Relaxed point defects in Ti7Sn3O20 (Cmmm)

Each is one defect in a periodic cell, named by the atoms that it adds and removes. Nearby atoms may have rearranged, and its site needn't be the most stable one. Unless it was free, the lattice is the bulk crystal's, which may come from another functional.

F in place of one O atom (FO79Sn12Ti28, charge +1), loosely relaxed in r2SCAN:
120
Lattice="6.5727 -6.5723 0 -6.5727 -6.5723 0 0 0 -15.1533" pbc="T T T"
O 0.014 -11.84 -13.727
Ti 0 -9.855 -13.682
O -3.291 -8.528 -13.719
O 3.282 -8.544 -13.717
O -0.005 -7.883 -13.709
O -0.005 -5.267 -13.71
O -3.292 -4.616 -13.721
O 3.282 -4.602 -13.715
Ti 0.001 -3.278 -13.679
O 0.014 -1.309 -13.728
Ti -3.168 -6.577 -13.591
Ti 3.235 -6.574 -13.649
O -1.239 -9.863 -12.154
O 1.238 -9.86 -12.152
O -4.505 -6.572 -12.156
O 4.526 -6.574 -12.155
O -1.239 -3.283 -12.153
O 1.238 -3.287 -12.152
Sn -3.287 -9.856 -12.126
Sn -6.558 -6.574 -12.135
O -2.03 -6.574 -12.144
Sn 0.02 -6.575 -12.117
O 2.055 -6.574 -12.146
Sn -3.287 -3.289 -12.126
O 0.006 -11.832 -10.558
Ti -0.001 -9.859 -10.638
O -3.287 -8.535 -10.558
O 3.292 -8.535 -10.556
O 0.002 -7.896 -10.556
Ti -3.344 -6.572 -10.59
Ti 3.321 -6.573 -10.627
O 0.001 -5.251 -10.558
O -3.287 -4.61 -10.558
O 3.292 -4.61 -10.556
Ti -0.001 -3.288 -10.636
O 0.006 -1.314 -10.557
O -1.314 -9.863 -9.162
O 1.319 -9.862 -9.163
O -1.966 -6.573 -9.174
O 1.965 -6.573 -9.17
O -1.314 -3.283 -9.162
O 1.318 -3.285 -9.162
Ti -3.284 -9.859 -9.093
O -4.594 -6.572 -9.149
Ti 0.004 -6.573 -9.093
O 4.6 -6.573 -9.149
Ti 6.553 -6.572 -9.091
Ti -3.286 -3.286 -9.091
O 0.002 -11.913 -7.578
Sn 0.003 -9.859 -7.579
O -3.28 -8.621 -7.579
O 3.285 -8.623 -7.579
O 0 -7.806 -7.578
Sn -3.248 -6.572 -7.58
Sn 3.255 -6.573 -7.579
O 0 -5.34 -7.578
O -3.279 -4.524 -7.579
O 3.284 -4.522 -7.579
Sn 0.002 -3.287 -7.577
O 0.002 -1.232 -7.579
Ti 3.285 -9.858 -6.065
Ti 0.009 -6.573 -6.063
Ti 6.556 -6.573 -6.066
Ti 3.286 -3.287 -6.066
O -1.313 -9.863 -5.994
O 1.32 -9.861 -5.995
O -4.594 -6.573 -6.009
O -1.967 -6.573 -5.984
O 1.966 -6.573 -5.987
O 4.6 -6.572 -6.008
O -1.313 -3.283 -5.993
O 1.32 -3.285 -5.995
O 0.007 -11.833 -4.6
O -3.287 -8.536 -4.598
O 3.292 -8.535 -4.601
O 0.002 -7.896 -4.601
Ti -3.338 -6.573 -4.571
O 0.002 -5.252 -4.599
O -3.287 -4.61 -4.599
O 3.292 -4.61 -4.601
O 0.007 -1.314 -4.6
Ti -0.003 -9.859 -4.517
Ti 3.325 -6.572 -4.529
Ti -0.004 -3.289 -4.519
O -1.239 -9.863 -3.005
O 1.238 -9.86 -3.003
Sn -6.558 -6.574 -3.021
O -4.504 -6.574 -3.001
O -2.028 -6.574 -3.014
Sn 0.022 -6.575 -3.041
O 2.056 -6.574 -3.01
O 4.526 -6.574 -3.002
Sn -3.288 -3.29 -3.03
O -1.239 -3.283 -3.004
O 1.238 -3.286 -3.003
Sn 3.285 -3.285 -3.029
Ti -3.171 -6.574 -1.569
Ti 0.004 -9.855 -1.472
Ti 3.234 -6.582 -1.507
Ti 0.004 -3.278 -1.475
O 0.014 -11.839 -1.43
O -3.291 -8.528 -1.436
O 3.282 -8.544 -1.441
O -0.005 -7.882 -1.447
O -0.006 -5.268 -1.447
O -3.291 -4.617 -1.437
O 3.282 -4.602 -1.439
O 0.014 -1.31 -1.429
O -1.285 -9.861 0
O 1.282 -9.854 -0.002
F -4.586 -6.572 -0.003
O -2.024 -6.571 -0.001
Ti -0.002 -6.563 -0.002
O 1.996 -6.573 -0.001
O 4.549 -6.572 -0.001
Ti 6.392 -6.562 -0.002
Ti -3.283 -3.295 0.001
O -1.285 -3.287 -0.001
O 1.282 -3.295 -0.002
Ti 3.284 -3.29 -0.004

F in place of one O atom (FO79Sn12Ti28, charge +1), relaxed in HSE06:
120
Lattice="6.5727 -6.5723 0 -6.5727 -6.5723 0 0 0 -15.1533" pbc="T T T"
O -1.272 -9.861 -15.151
O 1.273 -9.86 -15.151
O 4.566 -6.572 -15.151
O -1.272 -3.283 -15.151
Ti 3.285 -3.287 -15.152
Ti -0.002 -6.572 -15.149
Ti -3.361 -6.571 -13.751
O 0.004 -11.842 -13.706
Ti 0 -9.865 -13.691
O -3.287 -8.549 -13.714
O 3.288 -8.548 -13.712
O 0.003 -7.878 -13.715
Ti 3.338 -6.572 -13.717
O 0.003 -5.264 -13.715
O -3.286 -4.594 -13.714
O 3.288 -4.595 -13.712
Ti -0.001 -3.279 -13.683
O 0.004 -1.302 -13.705
O -2.026 -6.572 -12.159
O 2.058 -6.572 -12.151
O -1.235 -9.861 -12.138
O 1.229 -9.86 -12.139
Sn -6.552 -6.571 -12.11
O -4.497 -6.571 -12.146
Sn 0.025 -6.572 -12.131
O 4.521 -6.572 -12.138
Sn -3.291 -3.29 -12.12
O -1.235 -3.283 -12.139
O 1.229 -3.284 -12.14
Sn 3.282 -3.282 -12.12
Ti -3.146 -6.572 -10.744
Ti 3.229 -6.572 -10.698
Ti -0.006 -9.849 -10.641
O -3.295 -8.52 -10.551
O 3.281 -8.537 -10.552
O -0.008 -7.881 -10.556
O -0.009 -5.263 -10.556
O -3.295 -4.623 -10.55
O 3.281 -4.607 -10.552
Ti -0.006 -3.292 -10.634
O 0.007 -11.843 -10.525
O 0.008 -1.301 -10.526
O -1.319 -9.859 -9.163
O 1.312 -9.852 -9.16
O -2.005 -6.572 -9.163
O 1.961 -6.572 -9.159
O -1.318 -3.284 -9.163
O 1.312 -3.292 -9.16
Ti 3.274 -9.86 -9.083
F -4.603 -6.571 -9.107
Ti 0.024 -6.571 -9.076
O 4.556 -6.572 -9.134
Ti 6.37 -6.57 -9.083
Ti 3.279 -3.284 -9.082
O -0.005 -11.916 -7.591
Sn -0.004 -9.859 -7.58
O -3.294 -8.609 -7.586
O 3.28 -8.63 -7.579
O -0.009 -7.799 -7.579
Sn 3.237 -6.572 -7.556
O -0.009 -5.344 -7.579
O -3.293 -4.534 -7.586
O 3.28 -4.513 -7.579
Sn -0.004 -3.284 -7.58
O -0.004 -1.227 -7.591
Sn -3.187 -6.572 -7.528
Ti 3.282 -9.857 -6.061
Ti -6.557 -6.573 -6.074
Ti 3.28 -3.286 -6.061
O -1.316 -9.854 -5.997
O 1.311 -9.858 -6
O -4.577 -6.572 -6.022
Ti 0.022 -6.573 -6.049
O 1.964 -6.572 -5.98
O 4.595 -6.572 -6.006
O -1.316 -3.289 -5.996
O 1.312 -3.286 -5.999
O -1.943 -6.572 -5.946
O 0.008 -11.835 -4.611
O -3.294 -8.54 -4.602
O 3.289 -8.543 -4.605
O 0.011 -7.889 -4.593
O 0.011 -5.254 -4.593
O -3.294 -4.603 -4.602
O 3.289 -4.601 -4.605
O 0.008 -1.308 -4.611
Ti -0.001 -9.857 -4.522
Ti -3.316 -6.571 -4.512
Ti 3.337 -6.572 -4.518
Ti -0.002 -3.289 -4.518
O -1.231 -9.861 -3.011
O 1.231 -9.861 -3.008
Sn -6.569 -6.572 -3.032
O -4.515 -6.572 -3.01
O -2.051 -6.572 -3.007
Sn 0.006 -6.572 -3.027
O 2.06 -6.572 -3.007
O 4.521 -6.572 -3.014
Sn -3.286 -3.285 -3.029
O -1.231 -3.283 -3.011
O 1.232 -3.283 -3.007
Sn 3.286 -3.286 -3.029
Ti 0.002 -9.858 -1.478
Ti -3.241 -6.572 -1.502
Ti 3.237 -6.571 -1.495
Ti 0.003 -3.286 -1.474
O -0.001 -11.839 -1.439
O -3.283 -8.548 -1.44
O 3.286 -8.547 -1.44
O 0.001 -7.878 -1.439
O 0.001 -5.265 -1.439
O -3.283 -4.595 -1.44
O 3.286 -4.597 -1.44
O -0.001 -1.304 -1.438
O -4.565 -6.572 -0.006
O -2.019 -6.572 -0.005
O 2.02 -6.572 -0.002
Ti 6.546 -6.572 -0.004
Ti -3.282 -3.284 0.001
O 1.274 -3.283 0.001

F in place of one O atom (FO79Sn12Ti28, atomic moments summing to 0.9 μB), loosely relaxed in HSE06:
120
Lattice="6.5727 -6.5723 0 -6.5727 -6.5723 0 0 0 -15.1533" pbc="T T T"
Ti -0.034 -6.572 -15.15
O -0.014 -11.834 -13.724
Ti 0.001 -9.866 -13.695
O -3.287 -8.555 -13.719
O 3.286 -8.548 -13.719
O 0.016 -7.887 -13.733
Ti 3.353 -6.572 -13.734
O 0.017 -5.255 -13.733
O -3.287 -4.589 -13.719
O 3.286 -4.596 -13.719
Ti 0.001 -3.277 -13.69
O -0.014 -1.309 -13.724
Ti -3.319 -6.571 -13.618
O -2.007 -6.572 -12.255
O -4.563 -6.571 -12.242
O 2.038 -6.572 -12.151
O -1.233 -9.863 -12.142
O 1.228 -9.858 -12.143
Sn 3.284 -9.845 -12.126
Sn 0.006 -6.571 -12.141
O 4.506 -6.572 -12.142
Sn 6.55 -6.571 -12.123
O -1.233 -3.28 -12.142
O 1.228 -3.285 -12.144
Sn 3.284 -3.299 -12.126
Ti -3.228 -6.572 -10.698
Ti 3.175 -6.572 -10.681
Ti -0.002 -9.845 -10.641
O -3.299 -8.56 -10.552
O 3.279 -8.529 -10.55
O -0.017 -7.884 -10.553
O -0.017 -5.26 -10.553
O -3.299 -4.583 -10.552
Ti -0.002 -3.297 -10.637
O 0.007 -11.842 -10.527
O 3.279 -4.614 -10.55
O 0.007 -1.301 -10.528
O -1.319 -9.859 -9.16
O 1.308 -9.852 -9.159
O 1.966 -6.572 -9.161
O -1.319 -3.284 -9.16
O 1.308 -3.291 -9.16
Ti -3.29 -9.848 -9.091
F -4.606 -6.572 -9.051
O -1.959 -6.572 -9.076
Ti -0.05 -6.571 -9.073
O 4.559 -6.571 -9.134
Ti 6.358 -6.571 -9.087
Ti -3.293 -3.296 -9.091
O -0.012 -11.913 -7.589
Sn -0.002 -9.861 -7.578
O -3.294 -8.614 -7.579
O 3.28 -8.625 -7.576
O 0.008 -7.805 -7.565
Sn 3.232 -6.571 -7.555
O 0.008 -5.339 -7.565
O -3.294 -4.529 -7.579
O 3.28 -4.518 -7.576
Sn -0.002 -3.283 -7.578
O -0.012 -1.23 -7.589
Sn -3.18 -6.572 -7.49
Ti 3.28 -9.851 -6.067
Ti -6.537 -6.573 -6.077
Ti 0.03 -6.573 -6.052
Ti 3.279 -3.291 -6.067
O -1.316 -9.853 -5.996
O 1.313 -9.861 -5.998
O -4.582 -6.572 -6.01
O 1.969 -6.572 -5.97
O 4.596 -6.572 -6.006
O -1.316 -3.29 -5.996
O 1.313 -3.283 -5.998
O -1.926 -6.571 -5.923
O 0.005 -11.832 -4.615
O -3.291 -8.541 -4.604
O 3.291 -8.543 -4.606
O 0.019 -7.895 -4.591
O 0.02 -5.249 -4.591
O -3.291 -4.603 -4.603
O 3.291 -4.6 -4.606
O 0.005 -1.311 -4.615
Ti -0.003 -9.855 -4.521
Ti -3.296 -6.571 -4.46
Ti 3.345 -6.571 -4.516
Ti -0.003 -3.29 -4.519
O -1.231 -9.859 -3.015
O 1.232 -9.864 -3.013
Sn -6.571 -6.572 -3.036
O -4.52 -6.572 -3.008
O -2.047 -6.572 -3.008
Sn 0.008 -6.572 -3.029
O 2.063 -6.572 -3.013
O 4.526 -6.572 -3.019
Sn -3.286 -3.285 -3.032
O -1.231 -3.285 -3.015
O 1.232 -3.279 -3.013
Sn 3.287 -3.286 -3.033
Ti 0.005 -9.856 -1.478
Ti 3.236 -6.571 -1.479
Ti 0.005 -3.288 -1.476
O -0.004 -11.835 -1.448
O -3.284 -8.553 -1.444
O 3.287 -8.55 -1.445
O 0.011 -7.883 -1.447
Ti -3.26 -6.572 -1.43
O 0.011 -5.26 -1.447
O -3.284 -4.591 -1.443
O 3.287 -4.594 -1.446
O -0.004 -1.308 -1.447
Ti -3.283 -9.852 -0.002
O -1.273 -9.855 -0.007
O 1.274 -9.867 -0.004
Ti -6.524 -6.572 -0.011
O -4.568 -6.572 -0.029
O -1.997 -6.572 -0.033
O 2.025 -6.572 -0.011
O 4.56 -6.572 -0.004
Ti -3.28 -3.291 -0.002
O -1.273 -3.288 -0.007
O 1.274 -3.277 -0.005

Mo in place of one Sn atom (MoO80Sn11Ti28, charge +2), loosely relaxed in r2SCAN:
120
Lattice="6.5727 -6.5723 0 -6.5727 -6.5723 0 0 0 -15.1533" pbc="T T T"
O 0.004 -11.835 -13.708
Ti 0 -9.859 -13.686
O -3.288 -8.538 -13.711
O 3.285 -8.546 -13.709
O -0.008 -7.882 -13.707
Ti -3.284 -6.571 -13.7
Ti 3.285 -6.573 -13.698
O -0.007 -5.263 -13.708
O -3.288 -4.605 -13.71
O 3.285 -4.599 -13.708
Ti -0.001 -3.287 -13.678
O 0.005 -1.31 -13.708
O -1.239 -9.863 -12.135
O 1.237 -9.853 -12.135
Sn -3.288 -9.841 -12.123
Sn -6.569 -6.572 -12.116
O -4.52 -6.572 -12.122
O -2.056 -6.573 -12.124
Sn -0.009 -6.571 -12.115
O 2.045 -6.573 -12.142
O 4.525 -6.572 -12.142
Sn -3.286 -3.302 -12.12
O -1.239 -3.28 -12.135
O 1.237 -3.29 -12.135
Ti -3.294 -6.571 -10.671
Ti 3.286 -6.579 -10.691
Ti 0 -9.854 -10.638
O 3.285 -8.54 -10.55
O 3.285 -4.601 -10.55
Ti -0.002 -3.286 -10.631
O 0.025 -11.833 -10.532
O -3.287 -8.51 -10.531
O -0.028 -7.881 -10.529
O -0.025 -5.262 -10.53
O -3.286 -4.633 -10.532
O 0.028 -1.309 -10.53
O -1.326 -9.853 -9.154
O 1.323 -9.863 -9.156
O 1.984 -6.57 -9.152
O 4.592 -6.57 -9.155
O -1.323 -3.29 -9.155
O 1.323 -3.28 -9.153
Ti 3.284 -9.854 -9.094
Ti 0.09 -6.568 -9.078
Ti 6.491 -6.565 -9.084
Ti 3.287 -3.306 -9.106
O -4.547 -6.569 -9.005
O -2.024 -6.569 -8.999
O -0.023 -11.908 -7.578
Sn 0 -9.858 -7.581
O 3.284 -8.64 -7.58
O -3.288 -8.548 -7.579
O 0.024 -7.807 -7.579
Mo -3.279 -6.595 -7.581
Sn 3.292 -6.575 -7.577
O 0.023 -5.337 -7.579
O -3.288 -4.587 -7.576
O 3.285 -4.502 -7.578
Sn -0.002 -3.286 -7.578
O -0.024 -1.235 -7.579
O -4.548 -6.57 -6.15
O -2.026 -6.57 -6.156
Ti 0.092 -6.573 -6.072
Ti 6.489 -6.576 -6.079
Ti -3.28 -3.285 -6.065
O -1.327 -9.852 -6.006
O 1.318 -9.861 -6
O 1.983 -6.57 -6.006
O 4.593 -6.57 -6.003
O -1.328 -3.29 -6.003
O 1.322 -3.28 -6.002
Ti 3.287 -3.311 -6.048
O 0.025 -11.833 -4.626
O -3.288 -8.509 -4.626
O 3.284 -8.538 -4.606
O -0.029 -7.88 -4.628
O -0.026 -5.261 -4.628
O -3.289 -4.631 -4.626
O 3.285 -4.599 -4.607
O 0.028 -1.31 -4.627
Ti 0.005 -9.863 -4.526
Ti -3.292 -6.572 -4.497
Ti 3.287 -6.584 -4.464
Ti 0.003 -3.286 -4.516
O -1.24 -9.862 -3.021
O 1.238 -9.852 -3.024
Sn -3.287 -9.842 -3.034
Sn -6.57 -6.572 -3.043
O -4.52 -6.572 -3.038
O -2.056 -6.572 -3.038
Sn -0.008 -6.572 -3.042
O 2.045 -6.572 -3.016
O 4.525 -6.572 -3.015
Sn -3.286 -3.3 -3.038
O -1.239 -3.281 -3.021
O 1.238 -3.291 -3.024
O 0.006 -11.835 -1.45
Ti -0.004 -9.858 -1.481
Ti -3.286 -6.572 -1.47
Ti 3.285 -6.572 -1.456
Ti -0.004 -3.286 -1.468
O 0.005 -1.309 -1.451
O -3.288 -8.538 -1.446
O 3.285 -8.546 -1.449
O -0.007 -7.882 -1.45
O -0.007 -5.263 -1.45
O -3.288 -4.605 -1.45
O 3.285 -4.599 -1.448
O -1.281 -9.862 -0.003
O 1.279 -9.855 -0.002
Ti 3.282 -9.85 -0.003
Ti -6.568 -6.573 -0.002
O -4.564 -6.571 -0.005
O -2.011 -6.572 -0.003
Ti -0.003 -6.573 -0.002
O 2.005 -6.573 -0.002
O 4.564 -6.572 -0.002
O -1.28 -3.283 -0.002
O 1.278 -3.29 -0.001
Ti 3.285 -3.294 -0.002

Mo in place of one Sn atom (MoO80Sn11Ti28, atomic moments summing to 1.9 μB), loosely relaxed in r2SCAN:
120
Lattice="6.5727 -6.5723 0 -6.5727 -6.5723 0 0 0 -15.1533" pbc="T T T"
O -0.004 -11.831 -13.71
Ti -0.002 -9.859 -13.685
O -3.285 -8.546 -13.715
O 3.287 -8.547 -13.709
O 0.004 -7.887 -13.713
Ti 3.293 -6.572 -13.712
O 0.004 -5.258 -13.713
O -3.284 -4.6 -13.715
O 3.286 -4.597 -13.709
Ti -0.002 -3.286 -13.684
O -0.004 -1.314 -13.71
Ti -3.29 -6.572 -13.64
Sn -3.287 -9.855 -12.124
O -1.236 -9.859 -12.143
O 1.237 -9.86 -12.145
Sn -6.559 -6.573 -12.121
O -4.514 -6.572 -12.147
O -2.05 -6.572 -12.146
Sn -0.004 -6.573 -12.127
O 2.049 -6.572 -12.143
O 4.531 -6.572 -12.14
Sn -3.287 -3.289 -12.124
O -1.236 -3.286 -12.142
O 1.236 -3.285 -12.144
Ti 3.282 -6.573 -10.673
Ti 0.002 -9.853 -10.635
O 0.008 -7.892 -10.552
Ti -3.262 -6.573 -10.558
O 0.007 -5.253 -10.552
Ti 0.002 -3.287 -10.632
O 0.017 -11.829 -10.54
O -3.295 -8.541 -10.546
O 3.293 -8.539 -10.546
O -3.295 -4.603 -10.546
O 3.293 -4.605 -10.545
O 0.017 -1.316 -10.541
O -1.317 -9.855 -9.159
O 1.319 -9.862 -9.155
O -1.961 -6.573 -9.17
O 1.972 -6.572 -9.155
O 4.604 -6.572 -9.152
O -1.318 -3.29 -9.158
O 1.32 -3.283 -9.155
Ti -3.287 -9.855 -9.082
O -4.567 -6.571 -9.101
Ti 0.025 -6.57 -9.085
Ti 6.528 -6.57 -9.082
Ti -3.288 -3.29 -9.081
O -0.004 -11.905 -7.58
Sn -0.001 -9.858 -7.578
O -3.287 -8.573 -7.579
O 3.285 -8.625 -7.579
O 0.003 -7.811 -7.578
Mo -3.287 -6.575 -7.58
Sn 3.284 -6.572 -7.579
O 0.003 -5.333 -7.578
O -3.288 -4.57 -7.578
O 3.285 -4.519 -7.579
Sn -0.001 -3.286 -7.58
O -0.005 -1.238 -7.579
Ti -3.284 -9.858 -6.076
O -2.007 -6.571 -6.057
Ti 0.041 -6.574 -6.074
Ti 6.543 -6.574 -6.073
Ti -3.283 -3.292 -6.077
O -1.321 -9.855 -6.003
O 1.315 -9.861 -5.999
O -4.613 -6.572 -5.988
O 1.966 -6.571 -6.005
O 4.599 -6.572 -6.003
O -1.321 -3.289 -6.003
O 1.315 -3.282 -5.999
O -0.009 -11.825 -4.605
O -3.279 -8.541 -4.611
O 3.278 -8.538 -4.611
O -0.019 -7.888 -4.617
Ti -3.313 -6.574 -4.602
O -0.019 -5.256 -4.617
O -3.279 -4.603 -4.612
O 3.278 -4.603 -4.613
O -0.01 -1.319 -4.606
Ti 0 -9.863 -4.525
Ti 3.288 -6.575 -4.484
Ti 0 -3.283 -4.522
Sn -3.286 -9.855 -3.033
O -1.237 -9.857 -3.013
O 1.235 -9.858 -3.016
Sn -6.57 -6.572 -3.03
O -4.523 -6.572 -3.012
O -2.059 -6.572 -3.01
Sn -0.014 -6.572 -3.037
O 2.041 -6.571 -3.018
O 4.522 -6.571 -3.015
Sn -3.286 -3.289 -3.035
O -1.237 -3.287 -3.012
O 1.235 -3.287 -3.016
Ti -0.003 -9.858 -1.475
Ti -3.28 -6.572 -1.52
Ti -0.002 -3.286 -1.472
O -0.004 -11.83 -1.444
O -3.289 -8.545 -1.443
O 3.285 -8.548 -1.449
O 0.003 -7.886 -1.448
Ti 3.281 -6.572 -1.445
O 0.002 -5.258 -1.447
O -3.289 -4.599 -1.443
O 3.285 -4.597 -1.448
O -0.004 -1.314 -1.444
O -1.281 -9.857 -0.002
O 1.281 -9.86 -0.002
Ti 3.281 -9.86 -0.002
Ti -6.502 -6.573 0.001
O -4.574 -6.572 -0.001
O -2 -6.572 -0.002
Ti -0.066 -6.573 -0.004
O 2.011 -6.572 0
O 4.56 -6.572 -0.004
O -1.281 -3.287 -0.002
O 1.281 -3.285 -0.002
Ti 3.283 -3.283 -0.002

Mo in place of one Sn atom (MoO80Sn11Ti28, charge +1, atomic moments summing to 1 μB), loosely relaxed in r2SCAN:
120
Lattice="6.5727 -6.5723 0 -6.5727 -6.5723 0 0 0 -15.1533" pbc="T T T"
O -1.265 -9.872 -15.136
O 1.296 -9.863 -15.146
O -2.014 -6.573 -15.135
O 4.582 -6.573 -15.14
Ti 6.54 -6.573 -15.081
Ti -3.283 -3.3 -15.147
O -1.265 -3.275 -15.136
O 1.296 -3.285 -15.145
Ti 3.291 -3.302 -15.148
Ti 3.185 -6.581 -13.769
Ti 0.006 -9.812 -13.689
O -3.29 -8.543 -13.708
O 3.315 -8.532 -13.701
O 0.012 -7.881 -13.705
Ti -3.316 -6.584 -13.673
O 0.012 -5.266 -13.705
O -3.289 -4.599 -13.709
O 3.316 -4.61 -13.702
Ti 0.006 -3.335 -13.691
O 0.025 -11.856 -13.646
O 0.024 -1.291 -13.646
Sn -3.26 -9.861 -12.123
O -1.216 -9.846 -12.146
O 1.261 -9.838 -12.144
O -4.597 -6.573 -12.149
O -2.071 -6.573 -12.149
Sn -0.013 -6.573 -12.128
O 2.075 -6.573 -12.148
O 4.647 -6.573 -12.142
Mo 6.455 -6.573 -12.115
Sn -3.26 -3.283 -12.124
O -1.216 -3.3 -12.146
O 1.261 -3.308 -12.144
Ti -3.356 -6.57 -10.678
Ti 0.048 -3.34 -10.651
O 0.024 -11.859 -10.623
Ti 0.048 -9.807 -10.649
O -3.283 -8.535 -10.553
O 3.311 -8.527 -10.562
O 0.014 -7.882 -10.557
Ti 3.174 -6.571 -10.572
O 0.014 -5.265 -10.557
O -3.283 -4.61 -10.555
O 3.311 -4.619 -10.563
O 0.024 -1.288 -10.622
O -1.297 -9.875 -9.176
O 1.329 -9.867 -9.174
O -4.607 -6.573 -9.17
O -1.979 -6.573 -9.161
O 4.622 -6.573 -9.175
O -1.297 -3.272 -9.176
O 1.329 -3.28 -9.174
Ti -3.252 -9.852 -9.087
O 1.981 -6.573 -9.149
Ti 6.56 -6.573 -9.137
Ti -3.251 -3.289 -9.087
Ti -0.094 -6.573 -9.047
O 0.01 -11.914 -7.587
Sn 0.015 -9.868 -7.586
O -3.272 -8.623 -7.587
O 3.299 -8.619 -7.584
O 0.004 -7.813 -7.584
Sn -3.305 -6.573 -7.582
Sn 3.327 -6.573 -7.571
O 0.004 -5.334 -7.585
O -3.272 -4.523 -7.586
O 3.299 -4.527 -7.583
Sn 0.015 -3.28 -7.586
O 0.01 -1.233 -7.587
Ti -3.279 -9.863 -6.067
Ti -6.544 -6.574 -6.097
Ti -3.279 -3.287 -6.066
O -1.304 -9.861 -6.001
O 1.329 -9.86 -6.001
O -4.599 -6.573 -5.995
O -1.967 -6.573 -6.007
Ti 0.01 -6.574 -6.041
O 1.986 -6.573 -6.005
O 4.621 -6.573 -5.984
O -1.304 -3.285 -6.001
O 1.329 -3.286 -6.001
O 0.012 -11.825 -4.595
O -3.274 -8.539 -4.604
O 3.296 -8.54 -4.601
O 0.01 -7.889 -4.608
O 0.01 -5.257 -4.607
O -3.274 -4.607 -4.604
O 3.296 -4.606 -4.602
O 0.012 -1.322 -4.595
Ti 0.004 -9.884 -4.529
Ti -3.242 -6.575 -4.525
Ti 3.288 -6.574 -4.549
Ti 0.004 -3.265 -4.53
Sn -3.276 -9.858 -3.029
O -1.225 -9.859 -3.005
O 1.246 -9.86 -3.002
Sn -6.56 -6.574 -3.025
O -4.513 -6.574 -3.003
O -2.045 -6.574 -3.006
Sn 0.007 -6.574 -3.031
O 2.059 -6.573 -3.007
O 4.534 -6.573 -3.009
Sn -3.276 -3.29 -3.029
O -1.225 -3.287 -3.005
O 1.245 -3.287 -3.002
Ti 0.014 -9.9 -1.482
Ti -3.331 -6.585 -1.485
Ti 3.314 -6.584 -1.528
Ti 0.013 -3.247 -1.483
O 0.007 -11.838 -1.432
O -3.27 -8.546 -1.434
O 3.298 -8.541 -1.439
O -0.001 -7.886 -1.433
O -0.001 -5.261 -1.434
O -3.27 -4.599 -1.432
O 3.298 -4.602 -1.438
O 0.007 -1.309 -1.432
O -4.574 -6.574 0
Ti -0.096 -6.573 -0.043
O 2.007 -6.573 -0.009

Mo in place of one Sn atom (MoO80Sn11Ti28, charge +2), loosely relaxed in HSE06:
120
Lattice="6.5727 -6.5723 0 -6.5727 -6.5723 0 0 0 -15.1533" pbc="T T T"
O 0.004 -11.84 -13.709
Ti -0.001 -9.857 -13.687
O -3.288 -8.541 -13.713
O 3.285 -8.55 -13.71
O -0.007 -7.874 -13.709
Ti -3.282 -6.569 -13.699
Ti 3.286 -6.571 -13.7
O -0.007 -5.267 -13.709
O -3.287 -4.599 -13.711
O 3.285 -4.592 -13.711
Ti 0 -3.285 -13.68
O 0.005 -1.302 -13.71
O -1.234 -9.86 -12.133
O 1.231 -9.853 -12.133
Sn -3.288 -9.84 -12.122
Sn -6.567 -6.571 -12.116
O -4.513 -6.571 -12.114
O -2.065 -6.571 -12.113
Sn -0.01 -6.57 -12.114
O 2.051 -6.573 -12.137
O 4.519 -6.572 -12.138
Sn -3.287 -3.3 -12.119
O -1.233 -3.281 -12.134
O 1.232 -3.288 -12.134
Ti -3.297 -6.571 -10.667
Ti 3.286 -6.585 -10.694
Ti 0 -9.853 -10.638
Ti -0.003 -3.284 -10.632
O 0.021 -11.839 -10.53
O -3.288 -8.514 -10.53
O 3.285 -8.548 -10.547
O -0.025 -7.875 -10.529
O -0.023 -5.267 -10.529
O -3.287 -4.63 -10.532
O 3.285 -4.597 -10.55
O 0.024 -1.303 -10.53
O -1.322 -9.853 -9.155
O 1.318 -9.862 -9.157
O 4.588 -6.571 -9.152
O -1.319 -3.29 -9.156
O 1.32 -3.281 -9.155
Ti 0.099 -6.568 -9.075
O 1.987 -6.571 -9.15
Ti 6.48 -6.566 -9.079
Ti -3.29 -3.289 -9.088
Ti 3.287 -3.309 -9.106
O -4.54 -6.569 -8.982
O -2.035 -6.569 -8.977
O -0.032 -11.912 -7.579
Sn 0 -9.857 -7.58
O 3.285 -8.647 -7.579
O -3.288 -8.543 -7.58
O 0.031 -7.802 -7.579
Mo -3.28 -6.605 -7.582
Sn 3.29 -6.575 -7.577
O 0.031 -5.34 -7.579
O -3.288 -4.594 -7.578
O 3.286 -4.498 -7.579
Sn 0 -3.285 -7.578
O -0.032 -1.23 -7.578
O -4.539 -6.57 -6.174
O -2.037 -6.57 -6.178
Ti 0.099 -6.573 -6.077
Ti 6.482 -6.574 -6.083
Ti -3.277 -3.295 -6.073
O -1.322 -9.853 -6.003
O 1.317 -9.862 -6
O 1.986 -6.571 -6.008
O 4.589 -6.571 -6.005
O -1.321 -3.29 -6.002
O 1.319 -3.281 -6.002
Ti 3.289 -3.315 -6.049
O 0.022 -11.838 -4.626
O -3.287 -8.515 -4.628
O 3.286 -8.548 -4.611
O -0.025 -7.874 -4.629
O -0.023 -5.266 -4.628
O -3.288 -4.63 -4.626
O 3.286 -4.597 -4.608
O 0.024 -1.303 -4.628
Ti 0.008 -9.862 -4.527
Ti -3.295 -6.574 -4.5
Ti 3.287 -6.592 -4.462
Ti 0.006 -3.285 -4.517
O -1.233 -9.86 -3.023
O 1.232 -9.854 -3.024
Sn -3.285 -9.841 -3.035
Sn -6.568 -6.571 -3.042
O -4.513 -6.572 -3.044
O -2.065 -6.571 -3.045
Sn -0.01 -6.571 -3.043
O 2.05 -6.573 -3.021
O 4.519 -6.573 -3.019
Sn -3.285 -3.3 -3.039
O -1.232 -3.282 -3.024
O 1.233 -3.288 -3.024
Ti -0.006 -9.857 -1.479
Ti -3.286 -6.57 -1.468
Ti 3.285 -6.571 -1.455
Ti -0.005 -3.285 -1.468
O 0.005 -11.839 -1.448
O 3.285 -8.55 -1.447
O -3.287 -8.541 -1.445
O -0.007 -7.875 -1.448
O -0.007 -5.268 -1.448
O -3.288 -4.599 -1.446
O 3.285 -4.592 -1.446
O 0.005 -1.302 -1.448
O -1.273 -9.86 -0.002
O 1.27 -9.854 -0.001
Ti 3.28 -9.846 -0.002
Ti -6.566 -6.571 -0.002
O -4.553 -6.57 -0.002
O -2.021 -6.57 -0.002
Ti -0.003 -6.571 -0.002
O 2.015 -6.571 -0.002
O 4.555 -6.571 -0.002
O -1.272 -3.283 -0.003
O 1.27 -3.288 -0.002
Ti 3.284 -3.295 -0.002
